Computed properties of Lu9Al3SO2 (P-3m1)

This crystal was built from Y3AlO (Pm-3m; itself a constructed crystal) by replacing 33.3% of the O by S in an ordered pattern, then replacing Y by Lu.

r2SCAN: meta-GGA DFT (our DFT code), gave the structure
HSE06: hybrid DFT (our DFT code), relaxed for itself
PBEsol: plane-wave DFT (our DFT code), relaxed for itself

Computing times, on virtual CPUs of a shared AMD EPYC server
Method | k-points | One run
r2SCAN (our DFT code) | 5×5×4 | 99 s on 1 CPU
r2SCAN (VASP) | 5×5×4 | not given
PBEsol (our DFT code) | 5×5×4 | 60 s on 1 CPU
r2SCAN (our DFT code, second run) | 5×5×4 | 63 s on 1 CPU
HSE06 (our DFT code) | 5×5×4 | 3.7 min on 8 CPUs
One run is the wall time to compute the 15-atom cell from scratch, at fixed geometry with those k-points, plus any analysis of its bands, orbitals and charges, which differs between methods.

A machine-learned potential finds that this structure, once disturbed, distorts and gains at least 17 meV per atom. The formation energy's elemental references include the S8 molecule. HSE06 tends to make a metal's bands too wide and its moments too large, so a GGA is often nearer to measurement. The density of states is a broadened average over interpolated bands, and can be 20% or more from the value at the Fermi level itself.

The crystal is trigonal (P-3m1). Its primitive cell in extended XYZ format, in Å:
15
Lattice="0 5.7577 3.3242 0 0 6.6484 8.1296 0 0" pbc="T T T"
S 6.775 1.919 3.324
O 1.479 3.838 6.648
O 3.941 0 0
Al 8.125 0 0
Al 2.71 1.919 3.324
Al 5.424 3.838 6.648
Lu 0.087 5.675 6.648
Lu 2.71 1.919 6.648
Lu 5.333 3.921 3.324
Lu 0.087 2.92 8.239
Lu 2.71 4.798 4.986
Lu 5.333 0.918 5.058
Lu 5.333 0.918 1.591
Lu 0.087 2.92 5.058
Lu 2.71 4.798 8.311

Property | r2SCAN | HSE06 | PBEsol
Formation energy (eV/atom) | −1.185 | −1.101 | −1.122
Volume per atom (Å³) | 20.75 | 21.16 | 20.30
Bulk modulus (GPa) | n/a | 84 | 90
Density of states within 0.4 eV of E_F (states/eV per atom) | 0.64 | 0.60 | 0.62

It has no band gap in r2SCAN, and the states at the Fermi level are mainly Lu d. It has none in HSE06 either.

At 0 K, PBEsol finds no imaginary vibration at the zone centre, though the machine-learned potential SevenNet-l3i5 finds it unstable, with imaginary vibration at the zone centre (down to 50i cm⁻¹).